Relaxed structures from a DFT study of the Si vacancy at the Si core of the Frank partial of vacancy type in SiC (P63mc)

They can include metastable forms and reference structures, such as a clean host or a free molecule. Learned potentials proposed many of the starting structures, and made any amorphous part.

The defect in the dipole's cell (C360Si359, charge +1, net moment 1 μB), relaxed in r2SCAN:
719
Lattice="15.9459 -19.0004 0.0069 16.0182 19.0004 0.1043 0 0 12.3107" pbc="T T T"
Si 21.266 -10.876 0.046
C 15.934 -9.075 0.031
Si 19.471 -8.431 0.049
C 21.254 -8.983 0.055
Si 24.793 -8.022 0.07
C 14.192 -6.492 0.051
C 19.48 -6.542 0.073
C 24.792 -6.134 0.072
Si 15.976 -5.932 0.068
Si 21.23 -5.857 0.072
C 16.024 -4.06 0.104
C 21.25 -3.994 0.096
C 10.706 -3.711 0.067
Si 17.785 -3.439 0.109
Si 12.544 -3.338 0.103
C 17.86 -1.564 0.148
Si 21.31 -0.91 0.15
C 8.989 2.869 0.119
C 19.484 3.424 0.15
Si 21.243 3.985 0.128
C 10.689 5.613 0.116
Si 7.119 5.753 0.066
C 21.276 5.84 0.104
C 16.009 5.935 0.122
Si 12.455 6.384 0.118
Si 17.768 6.574 0.113
C 7.128 7.664 0.065
C 12.465 8.266 0.096
C 17.768 8.465 0.09
Si 10.657 8.694 0.087
Si 15.991 9.083 0.09
C 10.658 10.585 0.067
C 12.686 -1.511 0.185
Si 10.976 -0.868 0.235
Si 16.119 -0.934 0.159
C 16.119 0.932 0.19
Si 14.382 1.554 0.206
Si 19.499 1.56 0.2
C 14.29 3.414 0.162
Si 10.732 3.752 0.153
Si 16.027 4.062 0.15
C 11.041 0.921 0.293
C 21.231 0.913 0.263
Si 9.221 1.027 0.398
Si 6.359 0.231 1.222
C 4.497 -0.356 1.344
C 25.331 0.323 1.339
C 7.998 -3.32 1.406
C 2.633 -2.901 1.444
Si 4.462 -2.306 1.417
Si 0.804 0.328 1.425
C 16.792 -16.75 1.469
C 18.622 -14.197 1.52
C 13.236 -14.044 1.501
Si 15.035 -13.489 1.513
Si 20.41 -13.513 1.548
C 15.041 -11.572 1.543
C 9.727 -11.122 1.518
Si 13.282 -10.833 1.536
C 7.944 -8.398 1.501
Si 11.511 -8.155 1.539
C 6.165 -5.679 1.476
Si 7.97 -5.228 1.462
C 30.909 -0.301 1.538
Si 27.218 0.51 1.48
C 6.353 2.289 1.479
Si 2.673 2.881 1.469
C 20.403 -11.581 1.574
Si 18.608 -10.994 1.562
C 18.598 -9.093 1.581
C 13.263 -8.94 1.556
C 23.924 -8.731 1.601
Si 16.827 -8.457 1.577
Si 22.122 -8.285 1.596
C 16.841 -6.568 1.604
C 22.128 -6.4 1.611
C 11.516 -6.272 1.557
Si 18.604 -5.936 1.614
Si 13.335 -5.836 1.591
Si 23.868 -5.647 1.601
C 18.64 -4.062 1.642
C 13.393 -3.985 1.638
C 23.861 -3.747 1.6
Si 15.175 -3.419 1.649
Si 20.388 -3.406 1.643
Si 9.815 -3.012 1.609
Si 25.517 -2.936 1.583
C 29.117 -2.918 1.567
C 27.386 2.506 1.565
Si 29.203 3.023 1.577
Si 8.039 3.313 1.632
Si 23.884 3.741 1.575
C 8.031 5.226 1.618
C 23.932 5.598 1.594
Si 25.749 5.977 1.599
Si 9.777 6.106 1.646
Si 20.415 6.503 1.641
C 9.796 7.994 1.628
Si 7.981 8.384 1.605
C 15.121 8.43 1.633
C 20.419 8.384 1.621
Si 23.995 8.711 1.609
Si 13.327 8.951 1.63
Si 18.656 9.077 1.624
C 13.317 10.856 1.608
C 18.643 10.975 1.606
Si 11.51 11.315 1.602
Si 22.203 11.41 1.602
Si 16.861 11.636 1.603
C 11.493 13.245 1.589
C 16.844 13.558 1.583
Si 13.227 14.105 1.581
Si 18.643 14.174 1.576
Si 14.987 16.762 1.555
C 15.269 -1.553 1.696
C 20.469 -1.542 1.687
Si 13.542 -0.914 1.723
Si 18.708 -0.937 1.692
C 18.689 0.93 1.745
Si 16.946 1.566 1.729
C 11.678 3.326 1.704
C 22.086 3.34 1.678
C 16.892 3.442 1.693
Si 13.407 3.996 1.695
Si 18.635 4.062 1.685
C 13.37 5.849 1.662
C 18.64 5.933 1.656
Si 15.123 6.543 1.657
C 9.947 -1.179 1.802
C 13.564 0.929 1.755
Si 11.824 1.511 1.807
Si 22.04 1.522 1.799
C 8.763 -0.068 2.046
C 7.283 -0.559 2.611
Si 7.181 -2.512 2.9
Si 3.574 0.307 2.917
Si 24.67 1.099 2.853
C 14.055 -16.691 3.007
Si 15.886 -16.095 3.015
C 15.918 -14.172 3.047
Si 12.377 -13.319 3.044
Si 8.846 -7.857 3.04
C 8.831 -5.957 3.019
Si 5.315 -4.95 3.007
C 5.348 -3.005 2.967
C 1.728 -0.323 2.954
C 28.096 -0.265 3.05
C 3.593 2.24 2.999
Si 5.409 2.911 3.027
Si 17.718 -13.553 3.062
C 17.719 -11.635 3.093
C 12.375 -11.403 3.07
Si 15.942 -10.971 3.087
Si 21.266 -10.877 3.12
Si 10.633 -10.583 3.06
C 15.934 -9.075 3.109
C 21.254 -8.983 3.127
C 10.597 -8.69 3.07
Si 14.175 -8.371 3.101
Si 19.471 -8.431 3.126
Si 24.793 -8.022 3.135
C 14.192 -6.492 3.127
C 19.479 -6.543 3.149
C 24.792 -6.134 3.13
Si 15.976 -5.932 3.146
Si 10.658 -5.576 3.095
Si 26.508 -5.249 3.125
C 10.706 -3.711 3.144
C 26.474 -3.243 3.114
Si 28.186 -2.293 3.101
Si 29.987 0.362 3.077
C 24.672 2.97 3.089
Si 26.552 3.279 3.111
C 5.387 4.877 3.079
C 26.586 5.206 3.137
Si 7.119 5.753 3.143
Si 23.079 6.309 3.138
C 7.128 7.664 3.142
C 23.079 8.186 3.145
C 10.658 10.585 3.141
C 21.305 10.84 3.143
C 15.974 10.987 3.146
Si 14.177 11.562 3.142
Si 19.541 11.585 3.141
C 14.149 13.504 3.122
C 19.53 13.505 3.119
Si 15.936 14.192 3.118
C 15.91 16.121 3.097
Si 17.736 16.753 3.084
Si 21.229 -5.86 3.157
C 16.024 -4.06 3.182
C 21.247 -3.998 3.174
Si 17.785 -3.438 3.188
Si 12.544 -3.338 3.181
Si 22.97 -3.291 3.173
C 17.859 -1.563 3.228
Si 16.119 -0.935 3.237
Si 21.299 -0.908 3.24
C 8.989 2.869 3.197
C 14.291 3.414 3.239
C 19.49 3.426 3.229
Si 10.732 3.752 3.231
Si 21.248 3.984 3.229
Si 16.028 4.062 3.229
C 10.688 5.613 3.193
C 21.279 5.839 3.181
C 16.009 5.935 3.199
Si 12.455 6.384 3.196
Si 17.769 6.574 3.192
C 12.465 8.266 3.174
C 17.768 8.465 3.167
Si 10.657 8.694 3.164
Si 21.324 8.949 3.155
Si 15.991 9.083 3.168
C 12.686 -1.511 3.263
C 23.021 -1.46 3.331
Si 10.976 -0.868 3.312
C 16.12 0.932 3.269
Si 14.383 1.554 3.284
Si 19.53 1.566 3.288
C 11.041 0.921 3.371
C 21.305 0.923 3.361
Si 9.221 1.027 3.475
Si 6.359 0.231 4.3
C 4.497 -0.356 4.422
C 16.792 -16.751 4.548
Si 7.97 -5.228 4.54
C 7.998 -3.32 4.484
C 2.632 -2.901 4.522
Si 4.461 -2.306 4.495
Si 0.803 0.327 4.504
C 25.321 0.418 4.481
Si 2.672 2.881 4.547
C 18.622 -14.197 4.597
C 13.235 -14.045 4.579
Si 15.035 -13.49 4.59
Si 20.41 -13.513 4.625
C 15.041 -11.573 4.619
C 9.73 -11.116 4.596
Si 18.609 -10.994 4.639
Si 13.283 -10.831 4.613
C 13.263 -8.939 4.631
C 7.944 -8.397 4.578
Si 11.511 -8.155 4.615
C 11.516 -6.272 4.633
C 6.165 -5.679 4.554
C 29.115 -2.924 4.643
C 30.909 -0.303 4.619
Si 27.239 0.516 4.583
C 6.352 2.289 4.557
C 27.378 2.503 4.647
Si 14.984 16.76 4.633
C 20.404 -11.581 4.65
C 18.598 -9.094 4.658
C 23.926 -8.732 4.675
Si 16.828 -8.458 4.654
Si 22.116 -8.3 4.675
C 16.841 -6.568 4.681
C 22.117 -6.431 4.689
Si 18.604 -5.937 4.692
Si 13.335 -5.836 4.669
Si 23.862 -5.709 4.686
C 18.639 -4.063 4.72
C 13.393 -3.986 4.715
C 23.85 -3.894 4.686
Si 15.175 -3.419 4.727
Si 20.384 -3.403 4.723
Si 9.815 -3.012 4.687
Si 25.49 -2.973 4.69
Si 24.242 -1.104 4.657
Si 29.201 3.023 4.656
Si 8.039 3.313 4.709
Si 23.88 3.763 4.657
C 8.031 5.226 4.695
C 23.936 5.614 4.661
C 13.37 5.848 4.739
C 18.641 5.932 4.734
Si 25.753 5.984 4.681
Si 9.777 6.105 4.723
Si 15.123 6.542 4.734
Si 20.416 6.503 4.72
C 9.798 7.992 4.705
Si 7.983 8.383 4.682
C 15.121 8.43 4.711
C 20.419 8.385 4.697
Si 23.995 8.712 4.685
Si 13.327 8.951 4.708
Si 18.657 9.077 4.702
C 13.316 10.856 4.684
C 18.643 10.975 4.683
Si 11.508 11.314 4.675
Si 22.203 11.41 4.679
Si 16.861 11.636 4.681
C 11.49 13.247 4.656
C 16.844 13.558 4.66
Si 13.224 14.102 4.656
Si 18.643 14.174 4.654
C 15.269 -1.554 4.774
C 20.453 -1.54 4.776
Si 13.542 -0.915 4.801
Si 18.703 -0.937 4.775
C 13.564 0.929 4.832
C 18.701 0.929 4.818
Si 16.954 1.567 4.803
C 11.678 3.326 4.782
C 22.092 3.346 4.769
C 16.894 3.442 4.77
Si 13.407 3.996 4.773
Si 18.638 4.059 4.768
C 9.947 -1.179 4.88
Si 11.824 1.51 4.884
Si 22.184 1.507 4.961
C 8.762 -0.068 5.124
C 7.283 -0.559 5.689
Si 24.499 1.266 5.931
C 5.347 -3.005 6.045
Si 7.181 -2.512 5.978
C 1.727 -0.323 6.032
Si 3.574 0.307 5.995
C 14.051 -16.694 6.085
Si 15.884 -16.097 6.092
C 15.917 -14.173 6.125
Si 17.717 -13.554 6.14
Si 12.386 -13.303 6.123
C 12.384 -11.391 6.149
Si 10.637 -10.578 6.138
C 10.598 -8.687 6.148
Si 8.846 -7.857 6.118
C 8.831 -5.956 6.096
Si 5.315 -4.95 6.085
C 28.087 -0.275 6.134
C 3.592 2.24 6.077
Si 5.409 2.911 6.104
C 17.719 -11.635 6.171
Si 15.943 -10.971 6.164
Si 21.265 -10.881 6.199
C 15.934 -9.075 6.186
C 21.253 -8.991 6.207
Si 14.175 -8.371 6.178
Si 19.472 -8.433 6.204
Si 24.8 -8.036 6.219
C 14.192 -6.492 6.205
C 19.479 -6.544 6.227
C 24.803 -6.165 6.218
Si 15.976 -5.932 6.223
Si 21.232 -5.863 6.232
Si 10.658 -5.576 6.172
Si 26.522 -5.259 6.217
C 10.706 -3.711 6.222
Si 22.988 -3.318 6.224
C 26.5 -3.329 6.21
Si 28.172 -2.327 6.183
C 23.148 -1.424 6.213
Si 29.983 0.356 6.158
C 24.708 3.081 6.178
Si 26.555 3.317 6.195
C 5.386 4.877 6.157
C 26.606 5.236 6.215
Si 7.12 5.752 6.221
Si 23.078 6.314 6.216
C 7.129 7.663 6.219
C 23.079 8.19 6.222
C 17.769 8.465 6.245
Si 10.662 8.69 6.241
Si 21.324 8.95 6.233
Si 15.992 9.082 6.245
C 10.665 10.576 6.218
C 21.305 10.841 6.221
C 15.975 10.986 6.224
Si 14.176 11.559 6.22
Si 19.54 11.585 6.219
C 14.147 13.501 6.199
C 19.53 13.505 6.197
Si 15.933 14.191 6.195
C 15.909 16.119 6.174
Si 17.735 16.752 6.162
C 16.024 -4.061 6.26
C 21.249 -3.995 6.25
Si 17.784 -3.438 6.266
Si 12.544 -3.338 6.258
C 17.856 -1.564 6.308
C 12.685 -1.511 6.341
Si 16.118 -0.934 6.316
Si 21.347 -0.916 6.309
C 16.124 0.932 6.342
C 8.989 2.869 6.274
C 14.292 3.414 6.316
C 19.492 3.42 6.309
Si 10.732 3.752 6.308
Si 21.249 3.984 6.303
Si 16.029 4.061 6.306
C 10.689 5.612 6.27
C 21.278 5.843 6.26
C 16.01 5.934 6.277
Si 12.457 6.381 6.273
Si 17.77 6.573 6.27
C 12.469 8.262 6.251
Si 10.976 -0.868 6.39
C 11.04 0.921 6.448
C 21.275 0.912 6.448
Si 14.385 1.554 6.359
Si 19.538 1.552 6.373
Si 9.22 1.027 6.553
Si 6.359 0.231 7.378
C 4.497 -0.357 7.5
C 25.268 0.453 7.516
C 16.79 -16.752 7.625
C 6.165 -5.679 7.631
Si 7.97 -5.228 7.617
C 7.998 -3.32 7.562
C 2.632 -2.902 7.599
Si 4.461 -2.306 7.573
Si 0.802 0.325 7.582
Si 27.2 0.528 7.644
C 6.352 2.289 7.635
Si 2.672 2.88 7.625
C 18.622 -14.198 7.675
C 13.237 -14.042 7.656
Si 15.036 -13.489 7.669
Si 20.41 -13.515 7.703
C 15.043 -11.572 7.698
C 20.403 -11.584 7.729
C 9.732 -11.109 7.674
Si 18.608 -10.995 7.717
Si 13.286 -10.827 7.692
C 18.598 -9.094 7.736
C 13.264 -8.935 7.71
Si 16.827 -8.458 7.732
C 7.944 -8.397 7.657
Si 11.511 -8.154 7.694
C 11.516 -6.271 7.712
Si 13.335 -5.836 7.746
C 29.117 -2.931 7.724
Si 24.231 -1.103 7.707
C 30.907 -0.306 7.697
C 27.374 2.514 7.722
Si 29.197 3.024 7.733
Si 23.882 3.791 7.739
C 23.937 5.635 7.745
C 11.499 13.222 7.746
C 16.842 13.557 7.738
Si 13.223 14.094 7.737
Si 18.642 14.174 7.731
Si 14.982 16.757 7.711
C 23.926 -8.741 7.757
Si 22.117 -8.303 7.752
C 16.841 -6.568 7.759
C 22.117 -6.433 7.766
Si 18.605 -5.937 7.769
Si 23.865 -5.711 7.758
C 18.641 -4.063 7.797
C 13.393 -3.986 7.793
C 23.846 -3.892 7.757
Si 15.174 -3.419 7.804
Si 20.388 -3.405 7.798
Si 9.815 -3.012 7.765
Si 25.498 -2.973 7.75
C 20.479 -1.545 7.838
Si 18.719 -0.937 7.847
Si 8.039 3.313 7.787
C 22.096 3.35 7.843
C 16.893 3.441 7.848
Si 13.407 3.995 7.85
Si 18.639 4.056 7.844
C 8.031 5.226 7.773
C 13.371 5.847 7.817
C 18.641 5.931 7.811
Si 25.758 5.995 7.758
Si 9.778 6.104 7.801
Si 15.124 6.541 7.812
Si 20.417 6.504 7.798
C 9.799 7.991 7.783
Si 7.983 8.38 7.761
C 15.124 8.428 7.788
C 20.42 8.386 7.776
Si 23.996 8.713 7.764
Si 13.331 8.947 7.786
Si 18.657 9.077 7.78
C 13.321 10.849 7.763
C 18.643 10.975 7.761
Si 11.513 11.305 7.758
Si 22.203 11.41 7.757
Si 16.86 11.635 7.759
C 15.266 -1.554 7.851
Si 13.54 -0.914 7.878
C 13.564 0.929 7.908
C 18.69 0.927 7.897
Si 16.952 1.564 7.882
C 11.677 3.326 7.859
C 9.947 -1.179 7.958
Si 11.824 1.51 7.961
Si 22.167 1.505 8.031
C 8.763 -0.068 8.202
C 7.283 -0.559 8.767
Si 24.486 1.267 9.003
C 5.348 -3.005 9.122
Si 7.181 -2.512 9.055
C 1.728 -0.324 9.11
Si 3.574 0.307 9.072
C 14.049 -16.693 9.162
Si 15.882 -16.097 9.17
C 15.918 -14.173 9.203
Si 17.717 -13.554 9.218
Si 12.386 -13.303 9.2
C 17.719 -11.635 9.249
C 12.384 -11.39 9.226
Si 15.943 -10.97 9.243
Si 10.637 -10.577 9.216
C 10.599 -8.686 9.227
Si 8.846 -7.857 9.196
C 8.831 -5.956 9.174
Si 5.315 -4.95 9.162
C 28.073 -0.272 9.2
Si 29.976 0.357 9.23
C 3.592 2.24 9.155
Si 5.409 2.911 9.182
C 5.386 4.877 9.235
Si 17.735 16.752 9.24
Si 21.265 -10.881 9.277
C 15.935 -9.075 9.264
C 21.253 -8.991 9.286
Si 14.176 -8.37 9.257
Si 19.471 -8.433 9.282
Si 24.8 -8.036 9.297
C 14.192 -6.492 9.283
C 19.479 -6.544 9.305
C 24.803 -6.164 9.296
Si 15.977 -5.932 9.301
Si 21.232 -5.864 9.307
Si 10.658 -5.576 9.25
Si 26.521 -5.258 9.289
C 16.024 -4.06 9.337
C 21.25 -3.997 9.328
C 10.706 -3.711 9.3
Si 17.785 -3.439 9.342
Si 12.544 -3.338 9.336
Si 22.987 -3.316 9.29
C 26.499 -3.329 9.284
Si 28.168 -2.325 9.256
C 23.147 -1.422 9.259
C 24.704 3.082 9.255
Si 26.551 3.317 9.271
C 26.605 5.237 9.292
C 10.689 5.612 9.349
Si 7.12 5.752 9.3
C 21.278 5.841 9.339
Si 23.079 6.314 9.299
Si 17.769 6.574 9.346
C 7.129 7.663 9.298
C 23.079 8.19 9.303
C 12.469 8.262 9.329
C 17.769 8.465 9.323
Si 10.662 8.69 9.32
Si 21.324 8.95 9.311
Si 15.992 9.082 9.323
C 10.665 10.575 9.301
C 21.305 10.841 9.299
C 15.975 10.986 9.302
Si 14.176 11.559 9.298
Si 19.54 11.585 9.296
C 14.148 13.501 9.281
C 19.53 13.505 9.275
Si 15.933 14.191 9.274
C 15.909 16.119 9.253
C 17.859 -1.565 9.377
C 12.686 -1.511 9.419
Si 16.119 -0.934 9.39
Si 21.347 -0.918 9.381
C 16.116 0.931 9.419
Si 14.381 1.554 9.437
Si 19.53 1.55 9.445
C 8.989 2.869 9.352
C 14.29 3.414 9.394
C 19.492 3.42 9.386
Si 10.732 3.751 9.386
Si 21.251 3.981 9.377
Si 16.027 4.061 9.383
C 16.009 5.934 9.355
Si 12.457 6.381 9.351
Si 10.976 -0.868 9.468
C 11.041 0.921 9.526
C 21.263 0.909 9.523
Si 9.221 1.027 9.63
Si 6.359 0.231 10.456
C 7.998 -3.32 10.639
C 4.498 -0.356 10.577
C 25.276 0.446 10.577
C 16.791 -16.751 10.702
C 13.236 -14.043 10.734
Si 15.035 -13.489 10.746
C 7.944 -8.397 10.735
C 6.165 -5.679 10.709
Si 7.97 -5.228 10.695
C 2.632 -2.901 10.677
Si 4.461 -2.306 10.65
Si 0.802 0.327 10.657
Si 27.202 0.527 10.715
C 6.353 2.289 10.712
Si 2.672 2.881 10.702
C 18.622 -14.197 10.753
Si 20.41 -13.513 10.781
C 15.042 -11.572 10.776
C 20.404 -11.581 10.808
C 9.73 -11.113 10.751
Si 18.608 -10.994 10.795
Si 13.285 -10.829 10.77
C 18.598 -9.093 10.815
C 13.264 -8.937 10.789
C 23.926 -8.732 10.838
Si 16.827 -8.458 10.81
Si 22.116 -8.299 10.829
Si 11.511 -8.154 10.772
C 16.841 -6.568 10.837
C 22.117 -6.43 10.844
C 11.516 -6.271 10.79
Si 18.604 -5.937 10.847
Si 13.335 -5.836 10.825
Si 23.861 -5.705 10.829
C 23.849 -3.891 10.827
Si 9.815 -3.012 10.842
Si 25.487 -2.964 10.807
C 29.115 -2.924 10.802
Si 24.233 -1.092 10.765
C 30.907 -0.303 10.77
C 27.374 2.509 10.798
Si 29.196 3.023 10.809
Si 23.886 3.765 10.822
C 23.937 5.617 10.829
Si 25.756 5.988 10.835
Si 7.983 8.383 10.84
Si 23.996 8.712 10.843
C 13.316 10.855 10.842
C 18.643 10.975 10.839
Si 11.509 11.313 10.839
Si 22.203 11.41 10.835
Si 16.861 11.636 10.837
C 11.491 13.246 10.833
C 16.844 13.558 10.816
Si 13.224 14.102 10.817
Si 18.643 14.174 10.809
Si 14.984 16.76 10.788
C 18.639 -4.064 10.875
C 13.393 -3.985 10.871
Si 15.175 -3.419 10.882
Si 20.385 -3.406 10.873
C 15.269 -1.553 10.928
C 20.461 -1.546 10.906
Si 18.706 -0.937 10.92
Si 8.039 3.313 10.865
C 11.677 3.326 10.938
C 22.096 3.339 10.919
C 16.89 3.442 10.925
Si 13.407 3.995 10.928
Si 18.634 4.059 10.916
C 8.031 5.226 10.851
C 13.37 5.848 10.895
C 18.64 5.933 10.888
Si 9.777 6.105 10.879
Si 15.123 6.542 10.89
Si 20.415 6.504 10.873
C 9.798 7.992 10.861
C 15.121 8.43 10.867
C 20.419 8.385 10.854
Si 13.328 8.951 10.863
Si 18.657 9.077 10.857
C 9.947 -1.179 11.035
Si 13.542 -0.914 10.955
C 13.564 0.929 10.987
C 18.676 0.927 10.969
Si 11.824 1.51 11.04
Si 16.942 1.566 10.957
Si 22.173 1.492 11.09
C 8.763 -0.067 11.28
C 7.283 -0.559 11.844
Si 7.182 -2.512 12.133
Si 3.574 0.307 12.149
Si 24.509 1.169 12.116
C 14.053 -16.691 12.238
Si 15.885 -16.095 12.247
Si 5.315 -4.95 12.24
C 5.348 -3.005 12.2
C 23.037 -1.443 12.17
C 1.728 -0.323 12.187
C 3.593 2.24 12.232
C 15.918 -14.172 12.281
Si 17.717 -13.553 12.295
Si 12.381 -13.31 12.277
C 17.718 -11.635 12.327
C 12.38 -11.396 12.303
Si 15.942 -10.971 12.32
Si 10.635 -10.582 12.294
C 10.598 -8.689 12.305
Si 14.175 -8.371 12.335
Si 8.846 -7.857 12.274
C 8.831 -5.956 12.252
Si 10.658 -5.576 12.328
Si 22.974 -3.28 12.342
Si 28.185 -2.294 12.333
C 28.093 -0.267 12.271
Si 29.985 0.363 12.306
Si 5.409 2.911 12.26
C 24.701 3.021 12.343
Si 26.548 3.296 12.35
C 5.387 4.877 12.313
C 15.91 16.121 12.329
Si 17.736 16.753 12.317
Si 26.509 -5.25 12.376
C 26.476 -3.25 12.369
C 26.599 5.222 12.369
Si 23.079 6.306 12.376
C 23.079 8.184 12.381
Si 21.324 8.948 12.389
C 21.306 10.84 12.376
C 15.974 10.987 12.38
Si 14.177 11.562 12.376
Si 19.541 11.584 12.374
C 14.15 13.504 12.357
C 19.53 13.505 12.352
Si 15.936 14.192 12.352
